Relaxed structures from a DFT study of the Ni vacancy on Si-terminated MnP-type NiSi(101)

They can include metastable forms and reference structures, such as a clean host or a free molecule. Learned potentials proposed many of the starting structures, and made any amorphous part.

A slab (Ni39Si40), relaxed in r2SCAN with the first 32 atoms held:
79
Lattice="6.6881 -7.5596 0 6.6881 7.5596 0 0 0 23" pbc="T T F"
Ni 5.852 -5.679 6.5
Ni 2.508 1.881 6.5
Ni 5.852 1.881 6.5
Ni 9.196 1.881 6.5
Ni 4.18 -1.952 6.558
Ni 7.524 -1.952 6.558
Ni 10.868 -1.952 6.558
Ni 7.524 5.608 6.558
Si 2.508 -0.373 6.713
Si 5.852 -0.373 6.713
Si 9.196 -0.373 6.713
Si 12.54 -0.373 6.713
Si 5.852 -3.469 7.341
Si 9.196 -3.469 7.341
Si 5.852 4.091 7.341
Si 9.196 4.091 7.341
Si 7.524 -5.388 8.06
Si 4.18 2.171 8.06
Si 7.524 2.171 8.06
Si 10.868 2.171 8.06
Si 0.836 -0.925 8.687
Si 4.18 -0.925 8.687
Si 7.524 -0.925 8.687
Si 10.868 -0.925 8.687
Ni 2.508 0.655 8.843
Ni 5.852 0.655 8.843
Ni 9.196 0.655 8.843
Ni 12.54 0.655 8.843
Ni 4.18 -3.178 8.901
Ni 7.524 -3.178 8.901
Ni 4.18 4.381 8.901
Ni 7.524 4.381 8.901
Ni 7.542 -5.388 10.34
Ni 2.451 -1.565 10.273
Ni 5.915 -1.577 10.287
Ni 9.164 -1.574 10.306
Ni 4.188 2.093 10.293
Ni 7.529 2.105 10.306
Ni 10.854 2.143 10.299
Ni 5.873 5.994 10.27
Si 5.865 3.722 10.435
Si 5.871 -3.836 10.472
Si 9.202 -3.826 10.494
Si 9.166 3.74 10.462
Si 2.471 0.643 11.122
Si 5.907 0.579 11.133
Si 9.189 0.607 11.129
Si 12.572 0.663 11.091
Si 4.143 -1.306 11.764
Si 10.899 -1.225 11.807
Si 7.484 6.328 11.875
Si 7.564 -1.36 12.103
Si 4.122 -4.376 12.34
Si 4.267 3.052 12.319
Si 7.501 3.098 12.37
Ni 5.791 -2.791 12.53
Si 7.581 -4.268 12.601
Ni 9.405 -2.824 12.62
Ni 4.195 0.843 12.632
Ni 10.91 0.974 12.618
Ni 5.836 4.717 12.594
Ni 9.113 4.765 12.63
Ni 7.486 -6.54 12.708
Ni 7.568 0.865 12.76
Ni 2.69 2.46 13.841
Ni 5.729 -4.856 13.936
Ni 5.831 2.483 13.943
Ni 9.18 2.552 13.931
Ni 4.181 -1.282 13.968
Ni 11.037 -1.21 14.013
Si 2.444 0.144 14.132
Ni 7.289 6.355 14.062
Si 5.898 0.145 14.153
Si 9.318 0.232 14.16
Si 12.504 0.483 14.331
Si 4.238 4.156 14.502
Si 3.958 -3.403 14.638
Si 7.41 4.141 14.596
Si 6.199 -2.384 14.808

A slab (Ni39Si40), relaxed in r2SCAN with the first 32 atoms held:
79
Lattice="6.6881 -7.5596 0 6.6881 7.5596 0 0 0 23" pbc="T T F"
Ni 5.852 -5.679 6.5
Ni 2.508 1.881 6.5
Ni 5.852 1.881 6.5
Ni 9.196 1.881 6.5
Ni 4.18 -1.952 6.558
Ni 7.524 -1.952 6.558
Ni 10.868 -1.952 6.558
Ni 7.524 5.608 6.558
Si 2.508 -0.373 6.713
Si 5.852 -0.373 6.713
Si 9.196 -0.373 6.713
Si 12.54 -0.373 6.713
Si 5.852 -3.469 7.341
Si 9.196 -3.469 7.341
Si 5.852 4.091 7.341
Si 9.196 4.091 7.341
Si 7.524 -5.388 8.06
Si 4.18 2.171 8.06
Si 7.524 2.171 8.06
Si 10.868 2.171 8.06
Si 0.836 -0.925 8.687
Si 4.18 -0.925 8.687
Si 7.524 -0.925 8.687
Si 10.868 -0.925 8.687
Ni 2.508 0.655 8.843
Ni 5.852 0.655 8.843
Ni 9.196 0.655 8.843
Ni 12.54 0.655 8.843
Ni 4.18 -3.178 8.901
Ni 7.524 -3.178 8.901
Ni 4.18 4.381 8.901
Ni 7.524 4.381 8.901
Ni 7.505 -5.44 10.304
Ni 5.818 -1.555 10.269
Ni 9.249 -1.561 10.29
Ni 2.507 -1.542 10.303
Ni 7.559 2.115 10.285
Ni 10.875 2.134 10.313
Ni 4.169 2.16 10.321
Ni 5.833 6.009 10.297
Si 5.849 3.719 10.418
Si 9.216 3.756 10.442
Si 5.844 -3.809 10.453
Si 9.195 -3.825 10.462
Si 9.242 0.59 11.121
Si 12.509 0.587 11.14
Si 2.518 0.664 11.134
Si 5.841 0.665 11.092
Si 7.501 -1.241 11.774
Si 4.18 -1.223 11.864
Si 7.553 6.321 11.98
Si 7.452 -4.426 12.331
Si 10.91 -1.359 12.318
Si 7.615 3.13 12.302
Si 4.186 -4.394 12.372
Ni 5.982 4.71 12.447
Ni 9.063 -2.796 12.544
Si 4.179 3.274 12.51
Ni 2.515 -2.775 12.63
Ni 5.852 -2.786 12.638
Ni 7.532 0.936 12.626
Ni 0.813 0.918 12.691
Ni 4.221 1.021 12.673
Ni 10.855 0.955 12.7
Ni 2.402 2.563 13.837
Ni 5.986 2.598 13.816
Ni 5.854 -5.012 13.95
Ni 9.159 2.644 13.948
Ni 7.546 -1.216 14.002
Ni 4.224 -1.18 14.051
Si 12.538 0.152 14.108
Si 2.518 0.26 14.084
Si 5.885 0.341 14.21
Si 9.162 0.375 14.175
Si 7.391 4.49 14.344
Si 4.189 -3.367 14.596
Si 7.511 -3.4 14.586
Ni 5.325 5.622 14.558
Si 9.709 -2.079 14.682

A slab (Ni39Si40), relaxed in r2SCAN with the first 32 atoms held:
79
Lattice="6.6881 -7.5596 0 6.6881 7.5596 0 0 0 23" pbc="T T F"
Ni 5.852 -5.679 6.5
Ni 2.508 1.881 6.5
Ni 5.852 1.881 6.5
Ni 9.196 1.881 6.5
Ni 4.18 -1.952 6.558
Ni 7.524 -1.952 6.558
Ni 10.868 -1.952 6.558
Ni 7.524 5.608 6.558
Si 2.508 -0.373 6.713
Si 5.852 -0.373 6.713
Si 9.196 -0.373 6.713
Si 12.54 -0.373 6.713
Si 5.852 -3.469 7.341
Si 9.196 -3.469 7.341
Si 5.852 4.091 7.341
Si 9.196 4.091 7.341
Si 7.524 -5.388 8.06
Si 4.18 2.171 8.06
Si 7.524 2.171 8.06
Si 10.868 2.171 8.06
Si 0.836 -0.925 8.687
Si 4.18 -0.925 8.687
Si 7.524 -0.925 8.687
Si 10.868 -0.925 8.687
Ni 2.508 0.655 8.843
Ni 5.852 0.655 8.843
Ni 9.196 0.655 8.843
Ni 12.54 0.655 8.843
Ni 4.18 -3.178 8.901
Ni 7.524 -3.178 8.901
Ni 4.18 4.381 8.901
Ni 7.524 4.381 8.901
Ni 9.196 -1.572 10.231
Ni 7.55 -5.439 10.338
Ni 2.508 -1.567 10.284
Ni 5.862 -1.582 10.261
Ni 4.154 2.12 10.338
Ni 7.518 2.132 10.303
Ni 10.875 2.132 10.303
Ni 5.843 5.977 10.261
Si 5.895 -3.856 10.463
Si 9.196 -3.826 10.523
Si 5.809 3.703 10.463
Si 9.196 3.738 10.45
Si 2.508 0.624 11.138
Si 5.844 0.629 11.135
Si 9.196 0.611 11.075
Si 12.549 0.629 11.135
Si 4.212 -1.305 11.831
Si 7.547 -1.274 11.82
Si 10.845 -1.274 11.82
Si 7.492 6.254 11.832
Si 4.172 -4.386 12.338
Si 7.532 3.174 12.338
Si 7.614 -4.425 12.547
Ni 5.907 -2.828 12.516
Si 4.09 3.135 12.547
Ni 5.797 4.732 12.516
Ni 2.508 -2.758 12.649
Ni 9.196 -2.799 12.584
Ni 0.867 0.867 12.732
Ni 4.149 0.867 12.732
Ni 7.584 0.939 12.65
Ni 10.808 0.939 12.65
Ni 5.782 -4.954 13.886
Ni 9.196 2.528 13.941
Ni 5.922 2.605 13.886
Ni 7.35 -1.186 14.033
Ni 11.043 -1.186 14.033
Si 2.508 -0.481 13.977
Ni 4.538 -1.35 14.067
Ni 7.166 6.21 14.068
Si 9.196 0.142 14.208
Si 5.884 0.447 14.25
Si 12.508 0.447 14.251
Si 3.999 -3.476 14.672
Si 7.705 4.084 14.672
Si 6.398 -2.999 14.851
Si 5.306 4.561 14.851

A slab (Ni39Si40), relaxed in r2SCAN with the first 32 atoms held:
79
Lattice="6.6881 -7.5596 0 6.6881 7.5596 0 0 0 23" pbc="T T F"
Ni 5.852 -5.679 6.5
Ni 2.508 1.881 6.5
Ni 5.852 1.881 6.5
Ni 9.196 1.881 6.5
Ni 4.18 -1.952 6.558
Ni 7.524 -1.952 6.558
Ni 10.868 -1.952 6.558
Ni 7.524 5.608 6.558
Si 2.508 -0.373 6.713
Si 5.852 -0.373 6.713
Si 9.196 -0.373 6.713
Si 12.54 -0.373 6.713
Si 5.852 -3.469 7.341
Si 9.196 -3.469 7.341
Si 5.852 4.091 7.341
Si 9.196 4.091 7.341
Si 7.524 -5.388 8.06
Si 4.18 2.171 8.06
Si 7.524 2.171 8.06
Si 10.868 2.171 8.06
Si 0.836 -0.925 8.687
Si 4.18 -0.925 8.687
Si 7.524 -0.925 8.687
Si 10.868 -0.925 8.687
Ni 2.508 0.655 8.843
Ni 5.852 0.655 8.843
Ni 9.196 0.655 8.843
Ni 12.54 0.655 8.843
Ni 4.18 -3.178 8.901
Ni 7.524 -3.178 8.901
Ni 4.18 4.381 8.901
Ni 7.524 4.381 8.901
Ni 7.518 -5.432 10.288
Ni 2.505 -1.591 10.262
Ni 5.84 -1.553 10.271
Ni 9.209 -1.579 10.272
Ni 10.868 2.14 10.308
Ni 4.189 2.163 10.336
Ni 7.516 2.155 10.339
Ni 5.85 5.983 10.253
Si 5.849 -3.818 10.427
Si 9.218 -3.836 10.471
Si 9.175 3.72 10.521
Si 5.854 3.74 10.558
Si 2.471 0.613 11.075
Si 5.815 0.646 11.144
Si 9.244 0.611 11.106
Si 12.55 0.603 11.091
Si 4.164 -1.258 11.839
Si 7.525 6.282 11.832
Si 10.885 -1.307 11.868
Si 7.515 -1.246 11.877
Si 7.505 -4.433 12.324
Si 4.223 -4.344 12.357
Si 7.495 3.124 12.529
Ni 2.504 -2.793 12.623
Ni 5.914 -2.769 12.554
Ni 9.102 -2.787 12.552
Ni 7.563 0.855 12.565
Ni 4.069 0.978 12.624
Ni 10.926 0.953 12.643
Si 4.208 3.217 12.584
Ni 5.889 4.758 12.636
Ni 0.828 0.914 12.659
Ni 5.882 -5.045 13.897
Ni 2.408 2.578 13.889
Ni 4.276 -1.089 14.043
Si 5.844 0.548 14.041
Ni 10.697 -1.156 14.062
Ni 7.634 6.319 14.055
Si 12.543 0.177 14.156
Si 9.255 0.569 14.242
Si 2.52 0.342 14.263
Ni 9.862 2.808 14.263
Si 7.346 -3.244 14.486
Ni 7.537 2.017 14.605
Si 4.769 -3.163 14.712
Si 8.09 4.215 14.691
Si 9.698 -2.984 14.853

A slab (Ni39Si40), relaxed in r2SCAN with the first 32 atoms held:
79
Lattice="6.6881 -7.5596 0 6.6881 7.5596 0 0 0 23" pbc="T T F"
Ni 5.852 -5.679 6.5
Ni 2.508 1.881 6.5
Ni 5.852 1.881 6.5
Ni 9.196 1.881 6.5
Ni 4.18 -1.952 6.558
Ni 7.524 -1.952 6.558
Ni 10.868 -1.952 6.558
Ni 7.524 5.608 6.558
Si 2.508 -0.373 6.713
Si 5.852 -0.373 6.713
Si 9.196 -0.373 6.713
Si 12.54 -0.373 6.713
Si 5.852 -3.469 7.341
Si 9.196 -3.469 7.341
Si 5.852 4.091 7.341
Si 9.196 4.091 7.341
Si 7.524 -5.388 8.06
Si 4.18 2.171 8.06
Si 7.524 2.171 8.06
Si 10.868 2.171 8.06
Si 0.836 -0.925 8.687
Si 4.18 -0.925 8.687
Si 7.524 -0.925 8.687
Si 10.868 -0.925 8.687
Ni 2.508 0.655 8.843
Ni 5.852 0.655 8.843
Ni 9.196 0.655 8.843
Ni 12.54 0.655 8.843
Ni 4.18 -3.178 8.901
Ni 7.524 -3.178 8.901
Ni 4.18 4.381 8.901
Ni 7.524 4.381 8.901
Ni 5.857 5.988 10.235
Ni 7.519 -5.432 10.293
Ni 2.517 -1.587 10.271
Ni 5.854 -1.561 10.291
Ni 9.172 -1.591 10.274
Ni 4.2 2.142 10.34
Ni 7.499 2.147 10.322
Ni 10.876 2.121 10.3
Si 5.842 -3.82 10.445
Si 9.222 -3.849 10.472
Si 5.852 3.743 10.521
Si 9.173 3.703 10.465
Si 2.508 0.62 11.106
Si 9.228 0.61 11.094
Si 12.55 0.604 11.096
Si 5.846 0.645 11.158
Si 10.879 -1.291 11.805
Si 7.515 6.271 11.824
Si 4.166 -1.272 11.862
Si 7.508 -1.266 11.93
Si 7.511 -4.409 12.314
Si 4.17 -4.431 12.359
Ni 9.171 4.718 12.54
Ni 5.838 -2.782 12.614
Ni 9.166 -2.799 12.56
Ni 7.597 0.92 12.571
Si 4.246 3.156 12.556
Si 7.426 3.152 12.551
Ni 5.842 4.76 12.592
Ni 0.831 0.923 12.651
Ni 4.115 0.904 12.683
Ni 10.909 0.911 12.669
Ni 5.922 -5.028 13.929
Ni 9.207 2.507 13.896
Ni 2.422 2.569 13.894
Ni 10.831 -1.243 14.018
Ni 7.681 6.329 14.041
Ni 3.943 -1.414 14.093
Si 9.198 0.218 14.187
Si 12.593 0.196 14.196
Si 2.525 0.363 14.25
Si 6.165 -1.171 14.431
Si 7.397 -3.294 14.527
Si 4.364 -3.569 14.707
Si 9.956 -3.105 14.775
Ni 7.185 0.724 14.808
Si 8.633 4.487 14.837

A slab (Ni39Si40), relaxed in r2SCAN with the first 32 atoms held:
79
Lattice="6.6881 -7.5596 0 6.6881 7.5596 0 0 0 23" pbc="T T F"
Ni 5.852 -5.679 6.5
Ni 2.508 1.881 6.5
Ni 5.852 1.881 6.5
Ni 9.196 1.881 6.5
Ni 4.18 -1.952 6.558
Ni 7.524 -1.952 6.558
Ni 10.868 -1.952 6.558
Ni 7.524 5.608 6.558
Si 2.508 -0.373 6.713
Si 5.852 -0.373 6.713
Si 9.196 -0.373 6.713
Si 12.54 -0.373 6.713
Si 5.852 -3.469 7.341
Si 9.196 -3.469 7.341
Si 5.852 4.091 7.341
Si 9.196 4.091 7.341
Si 7.524 -5.388 8.06
Si 4.18 2.171 8.06
Si 7.524 2.171 8.06
Si 10.868 2.171 8.06
Si 0.836 -0.925 8.687
Si 4.18 -0.925 8.687
Si 7.524 -0.925 8.687
Si 10.868 -0.925 8.687
Ni 2.508 0.655 8.843
Ni 5.852 0.655 8.843
Ni 9.196 0.655 8.843
Ni 12.54 0.655 8.843
Ni 4.18 -3.178 8.901
Ni 7.524 -3.178 8.901
Ni 4.18 4.381 8.901
Ni 7.524 4.381 8.901
Ni 7.517 -5.416 10.296
Ni 2.513 -1.568 10.272
Ni 5.874 -1.55 10.313
Ni 9.155 -1.57 10.309
Ni 7.529 2.101 10.303
Ni 10.868 2.117 10.297
Ni 4.188 2.153 10.334
Ni 5.863 5.973 10.265
Si 5.833 -3.814 10.447
Si 9.196 3.728 10.443
Si 9.216 -3.831 10.464
Si 5.851 3.725 10.488
Si 5.853 0.642 11.149
Si 9.217 0.597 11.135
Si 12.552 0.605 11.085
Si 2.496 0.65 11.102
Si 4.154 -1.234 11.841
Si 7.536 6.317 11.832
Si 10.902 -1.328 11.854
Si 7.488 -1.303 12.066
Si 4.15 -4.433 12.35
Si 7.485 -4.395 12.332
Si 7.582 3.085 12.331
Ni 9.188 -2.797 12.549
Si 4.232 3.227 12.545
Ni 7.499 -6.609 12.647
Ni 2.49 -2.814 12.607
Ni 5.767 -2.791 12.6
Ni 5.982 4.736 12.628
Ni 7.574 0.852 12.743
Ni 10.936 0.925 12.653
Ni 4.132 0.985 12.671
Ni 5.989 2.467 13.836
Ni 5.863 -4.947 13.915
Ni 2.411 2.597 13.871
Ni 9.202 2.551 13.93
Ni 4.048 -1.214 14.039
Ni 7.567 6.346 14.041
Ni 10.863 -1.229 14.06
Si 5.818 0.156 14.067
Si 9.266 0.279 14.184
Si 12.573 0.307 14.249
Si 2.462 0.379 14.269
Si 7.345 -3.064 14.386
Si 7.535 4.15 14.526
Si 4.115 -3.403 14.592
Si 9.702 -2.975 14.862

A slab (Ni39Si40), relaxed in r2SCAN with the first 32 atoms held:
79
Lattice="6.6881 -7.5596 0 6.6881 7.5596 0 0 0 23" pbc="T T F"
Ni 5.852 -5.679 6.5
Ni 2.508 1.881 6.5
Ni 5.852 1.881 6.5
Ni 9.196 1.881 6.5
Ni 4.18 -1.952 6.558
Ni 7.524 -1.952 6.558
Ni 10.868 -1.952 6.558
Ni 7.524 5.608 6.558
Si 2.508 -0.373 6.713
Si 5.852 -0.373 6.713
Si 9.196 -0.373 6.713
Si 12.54 -0.373 6.713
Si 5.852 -3.469 7.341
Si 9.196 -3.469 7.341
Si 5.852 4.091 7.341
Si 9.196 4.091 7.341
Si 7.524 -5.388 8.06
Si 4.18 2.171 8.06
Si 7.524 2.171 8.06
Si 10.868 2.171 8.06
Si 0.836 -0.925 8.687
Si 4.18 -0.925 8.687
Si 7.524 -0.925 8.687
Si 10.868 -0.925 8.687
Ni 2.508 0.655 8.843
Ni 5.852 0.655 8.843
Ni 9.196 0.655 8.843
Ni 12.54 0.655 8.843
Ni 4.18 -3.178 8.901
Ni 7.524 -3.178 8.901
Ni 4.18 4.381 8.901
Ni 7.524 4.381 8.901
Ni 2.495 -1.586 10.23
Ni 5.86 5.979 10.223
Ni 7.546 -5.418 10.297
Ni 5.859 -1.583 10.274
Ni 9.204 -1.547 10.278
Ni 4.187 2.139 10.333
Ni 10.863 2.136 10.327
Ni 7.499 2.124 10.352
Si 5.834 -3.839 10.475
Si 9.235 -3.825 10.458
Si 5.846 3.735 10.533
Si 9.168 3.689 10.475
Si 2.533 0.612 11.112
Si 5.798 0.616 11.098
Si 12.59 0.602 11.06
Si 9.174 0.664 11.189
Si 4.146 -1.297 11.797
Si 10.911 -1.25 11.82
Si 7.513 6.276 11.813
Si 7.545 -1.287 11.85
Si 7.553 -4.372 12.323
Si 4.14 -4.394 12.486
Ni 9.253 -2.79 12.518
Si 7.429 3.167 12.529
Ni 9.159 4.731 12.47
Ni 5.862 -2.754 12.606
Ni 0.846 0.932 12.635
Ni 11.012 0.951 12.625
Si 4.229 3.151 12.553
Ni 5.819 4.78 12.599
Ni 7.33 0.849 12.722
Ni 4.187 0.885 12.719
Ni 5.959 -5.061 13.872
Ni 3.842 -1.358 14.045
Ni 1.148 -1.286 14.025
Ni 10.634 -1.058 14.038
Si 5.879 -0.529 14.02
Si 9.234 0.758 14.013
Ni 2.396 2.652 13.951
Ni 7.995 -1.224 14.103
Si 12.627 0.024 14.085
Si 2.486 0.455 14.29
Si 7.315 -3.329 14.641
Ni 7.9 2.428 14.572
Si 4.783 -3.307 14.75
Si 8.997 4.339 14.706
Si 9.697 -2.886 14.859

A slab (Ni39Si40), relaxed in r2SCAN with the first 32 atoms held:
79
Lattice="6.6881 -7.5596 0 6.6881 7.5596 0 0 0 23" pbc="T T F"
Ni 5.852 -5.679 6.5
Ni 2.508 1.881 6.5
Ni 5.852 1.881 6.5
Ni 9.196 1.881 6.5
Ni 4.18 -1.952 6.558
Ni 7.524 -1.952 6.558
Ni 10.868 -1.952 6.558
Ni 7.524 5.608 6.558
Si 2.508 -0.373 6.713
Si 5.852 -0.373 6.713
Si 9.196 -0.373 6.713
Si 12.54 -0.373 6.713
Si 5.852 -3.469 7.341
Si 9.196 -3.469 7.341
Si 5.852 4.091 7.341
Si 9.196 4.091 7.341
Si 7.524 -5.388 8.06
Si 4.18 2.171 8.06
Si 7.524 2.171 8.06
Si 10.868 2.171 8.06
Si 0.836 -0.925 8.687
Si 4.18 -0.925 8.687
Si 7.524 -0.925 8.687
Si 10.868 -0.925 8.687
Ni 2.508 0.655 8.843
Ni 5.852 0.655 8.843
Ni 9.196 0.655 8.843
Ni 12.54 0.655 8.843
Ni 4.18 -3.178 8.901
Ni 7.524 -3.178 8.901
Ni 4.18 4.381 8.901
Ni 7.524 4.381 8.901
Ni 5.862 -1.602 10.249
Ni 7.526 -5.408 10.338
Ni 2.476 -1.572 10.285
Ni 9.182 -1.593 10.26
Ni 10.851 2.123 10.301
Ni 4.202 2.154 10.323
Ni 7.507 2.16 10.321
Ni 5.886 5.998 10.267
Si 5.86 -3.844 10.459
Si 9.204 -3.848 10.478
Si 9.166 3.731 10.483
Si 5.867 3.764 10.546
Si 5.82 0.588 11.062
Si 9.169 0.586 11.092
Si 12.548 0.634 11.117
Si 2.5 0.653 11.132
Si 4.168 -1.264 11.794
Si 10.894 -1.293 11.799
Si 7.503 -1.366 11.937
Si 7.523 6.3 11.872
Si 4.147 -4.415 12.321
Si 7.468 -4.354 12.518
Ni 9.206 -2.809 12.538
Ni 7.457 0.841 12.512
Si 7.484 3.104 12.508
Si 4.243 3.177 12.461
Ni 2.515 -2.816 12.633
Ni 5.758 -2.803 12.589
Ni 4.204 0.921 12.607
Ni 10.826 0.9 12.621
Ni 7.508 -6.613 12.702
Ni 5.871 4.745 12.725
Ni 5.709 -5.105 13.837
Ni 2.558 2.5 13.805
Ni 4.282 -1.184 14.004
Ni 10.664 -1.199 14.01
Si 12.502 0.14 14.11
Ni 7.626 6.333 14.071
Si 6.367 -0.307 14.17
Si 2.587 0.298 14.182
Si 9.135 0.553 14.229
Ni 9.613 2.736 14.156
Si 8.376 -1.775 14.493
Si 4.513 -3.293 14.595
Ni 7.33 1.969 14.561
Si 7.922 4.206 14.677
Si 10.25 -3.292 14.75

A slab (Ni39Si40), relaxed in r2SCAN with the first 32 atoms held:
79
Lattice="6.6881 -7.5596 0 6.6881 7.5596 0 0 0 23" pbc="T T F"
Ni 5.852 -5.679 6.5
Ni 2.508 1.881 6.5
Ni 5.852 1.881 6.5
Ni 9.196 1.881 6.5
Ni 4.18 -1.952 6.558
Ni 7.524 -1.952 6.558
Ni 10.868 -1.952 6.558
Ni 7.524 5.608 6.558
Si 2.508 -0.373 6.713
Si 5.852 -0.373 6.713
Si 9.196 -0.373 6.713
Si 12.54 -0.373 6.713
Si 5.852 -3.469 7.341
Si 9.196 -3.469 7.341
Si 5.852 4.091 7.341
Si 9.196 4.091 7.341
Si 7.524 -5.388 8.06
Si 4.18 2.171 8.06
Si 7.524 2.171 8.06
Si 10.868 2.171 8.06
Si 0.836 -0.925 8.687
Si 4.18 -0.925 8.687
Si 7.524 -0.925 8.687
Si 10.868 -0.925 8.687
Ni 2.508 0.655 8.843
Ni 5.852 0.655 8.843
Ni 9.196 0.655 8.843
Ni 12.54 0.655 8.843
Ni 4.18 -3.178 8.901
Ni 7.524 -3.178 8.901
Ni 4.18 4.381 8.901
Ni 7.524 4.381 8.901
Ni 2.508 -1.572 10.231
Ni 7.518 -5.428 10.303
Ni 5.843 -1.582 10.261
Ni 9.196 -1.567 10.284
Ni 4.186 2.132 10.303
Ni 7.55 2.12 10.338
Ni 10.842 2.12 10.338
Ni 5.861 5.978 10.261
Si 5.809 -3.856 10.463
Si 9.196 -3.821 10.45
Si 5.895 3.703 10.463
Si 9.196 3.734 10.523
Si 2.508 0.611 11.074
Si 5.86 0.629 11.135
Si 9.196 0.624 11.138
Si 12.532 0.629 11.135
Si 4.157 -1.274 11.82
Si 7.492 -1.305 11.831
Si 10.9 -1.305 11.832
Si 7.547 6.286 11.82
Si 7.533 -4.385 12.338
Si 4.172 3.174 12.338
Si 4.09 -4.424 12.547
Ni 5.797 -2.827 12.515
Si 7.614 3.135 12.548
Ni 5.907 4.732 12.516
Ni 2.507 -2.799 12.584
Ni 9.197 -2.757 12.648
Ni 0.896 0.94 12.65
Ni 4.12 0.939 12.65
Ni 7.554 0.867 12.731
Ni 10.837 0.868 12.732
Ni 5.922 -4.954 13.885
Ni 2.508 2.528 13.942
Ni 5.782 2.606 13.886
Ni 4.354 -1.186 14.033
Si 9.196 -0.479 13.978
Ni 7.35 6.374 14.033
Ni 7.167 -1.349 14.067
Ni 11.226 -1.349 14.067
Si 2.508 0.143 14.21
Si 12.573 0.448 14.249
Si 5.82 0.447 14.251
Si 7.706 -3.475 14.673
Si 3.998 4.085 14.674
Si 5.307 -2.998 14.851
Si 6.398 4.561 14.852

A slab (Ni39Si40), relaxed in r2SCAN with the first 32 atoms held:
79
Lattice="6.6881 -7.5596 0 6.6881 7.5596 0 0 0 23" pbc="T T F"
Ni 5.852 -5.679 6.5
Ni 2.508 1.881 6.5
Ni 5.852 1.881 6.5
Ni 9.196 1.881 6.5
Ni 4.18 -1.952 6.558
Ni 7.524 -1.952 6.558
Ni 10.868 -1.952 6.558
Ni 7.524 5.608 6.558
Si 2.508 -0.373 6.713
Si 5.852 -0.373 6.713
Si 9.196 -0.373 6.713
Si 12.54 -0.373 6.713
Si 5.852 -3.469 7.341
Si 9.196 -3.469 7.341
Si 5.852 4.091 7.341
Si 9.196 4.091 7.341
Si 7.524 -5.388 8.06
Si 4.18 2.171 8.06
Si 7.524 2.171 8.06
Si 10.868 2.171 8.06
Si 0.836 -0.925 8.687
Si 4.18 -0.925 8.687
Si 7.524 -0.925 8.687
Si 10.868 -0.925 8.687
Ni 2.508 0.655 8.843
Ni 5.852 0.655 8.843
Ni 9.196 0.655 8.843
Ni 12.54 0.655 8.843
Ni 4.18 -3.178 8.901
Ni 7.524 -3.178 8.901
Ni 4.18 4.381 8.901
Ni 7.524 4.381 8.901
Ni 5.873 -1.587 10.238
Ni 5.84 5.988 10.248
Ni 7.549 -5.435 10.315
Ni 2.478 -1.559 10.279
Ni 9.215 -1.59 10.259
Ni 10.846 2.135 10.287
Ni 7.505 2.152 10.333
Si 5.863 -3.851 10.415
Ni 4.2 2.118 10.355
Si 9.242 -3.857 10.511
Si 5.838 3.742 10.547
Si 9.156 3.731 10.455
Si 5.909 0.608 11.099
Si 9.195 0.623 11.102
Si 12.507 0.618 11.076
Si 2.523 0.63 11.196
Si 4.191 -1.31 11.804
Si 7.565 -1.287 11.809
Si 10.871 -1.264 11.837
Si 7.474 6.296 11.85
Si 4.172 -4.395 12.31
Si 7.494 -4.347 12.349
Ni 2.531 -2.782 12.529
Ni 5.84 -2.764 12.52
Si 7.48 3.187 12.54
Ni 9.254 -2.841 12.583
Ni 7.569 0.925 12.647
Si 4.292 3.066 12.553
Ni 5.832 4.76 12.639
Ni 7.401 -6.588 12.655
Ni 4.323 0.743 12.684
Ni 10.868 0.947 12.653
Ni 5.738 -4.955 13.926
Ni 9.271 2.615 13.894
Ni 7.638 -1.244 14.021
Ni 7.62 6.436 14.044
Ni 10.691 -1.228 14.055
Si 5.443 -0.799 14.058
Si 2.454 0.549 14.137
Si 12.467 0.219 14.178
Si 9.175 0.402 14.244
Ni 8.448 -4.789 14.284
Si 4.287 -3.012 14.411
Ni 4.041 2.108 14.596
Si 10.137 -3.3 14.7
Si 6.941 -3.211 14.775
Si 8.503 4.556 14.779

A slab (Ni39Si40), relaxed in r2SCAN with the first 32 atoms held:
79
Lattice="6.6881 -7.5596 0 6.6881 7.5596 0 0 0 23" pbc="T T F"
Ni 5.852 -5.679 6.5
Ni 2.508 1.881 6.5
Ni 5.852 1.881 6.5
Ni 9.196 1.881 6.5
Ni 4.18 -1.952 6.558
Ni 7.524 -1.952 6.558
Ni 10.868 -1.952 6.558
Ni 7.524 5.608 6.558
Si 2.508 -0.373 6.713
Si 5.852 -0.373 6.713
Si 9.196 -0.373 6.713
Si 12.54 -0.373 6.713
Si 5.852 -3.469 7.341
Si 9.196 -3.469 7.341
Si 5.852 4.091 7.341
Si 9.196 4.091 7.341
Si 7.524 -5.388 8.06
Si 4.18 2.171 8.06
Si 7.524 2.171 8.06
Si 10.868 2.171 8.06
Si 0.836 -0.925 8.687
Si 4.18 -0.925 8.687
Si 7.524 -0.925 8.687
Si 10.868 -0.925 8.687
Ni 2.508 0.655 8.843
Ni 5.852 0.655 8.843
Ni 9.196 0.655 8.843
Ni 12.54 0.655 8.843
Ni 4.18 -3.178 8.901
Ni 7.524 -3.178 8.901
Ni 4.18 4.381 8.901
Ni 7.524 4.381 8.901
Ni 5.847 5.988 10.234
Ni 7.516 -5.438 10.3
Ni 2.532 -1.591 10.274
Ni 5.85 -1.561 10.291
Ni 9.187 -1.587 10.27
Ni 4.205 2.147 10.322
Ni 7.504 2.142 10.34
Ni 10.873 2.128 10.293
Si 5.863 -3.82 10.445
Si 9.22 -3.856 10.465
Si 5.852 3.743 10.521
Si 9.17 3.711 10.471
Si 2.476 0.61 11.093
Si 9.196 0.62 11.106
Si 12.53 0.604 11.096
Si 5.858 0.645 11.158
Si 10.877 -1.289 11.824
Si 7.514 6.269 11.805
Si 4.196 -1.266 11.929
Si 7.538 -1.271 11.861
Si 4.192 -4.409 12.315
Si 7.534 -4.43 12.359
Ni 9.221 -2.842 12.54
Ni 2.537 -2.799 12.56
Ni 5.865 -2.782 12.614
Ni 4.107 0.92 12.572
Si 4.278 3.153 12.552
Si 7.457 3.156 12.556
Ni 5.862 4.761 12.592
Ni 7.484 -6.648 12.669
Ni 7.589 0.904 12.683
Ni 10.873 0.923 12.651
Ni 5.784 -5.029 13.929
Ni 2.497 2.508 13.897
Ni 9.281 2.57 13.895
Ni 10.711 -1.23 14.041
Ni 7.562 6.316 14.018
Ni 7.761 -1.414 14.093
Si 2.506 0.218 14.187
Si 12.488 0.194 14.195
Si 9.179 0.363 14.251
Si 5.539 -1.17 14.431
Si 4.309 -3.296 14.53
Si 7.34 -3.568 14.707
Si 9.758 -3.072 14.838
Ni 4.519 0.725 14.808
Si 8.438 4.455 14.775
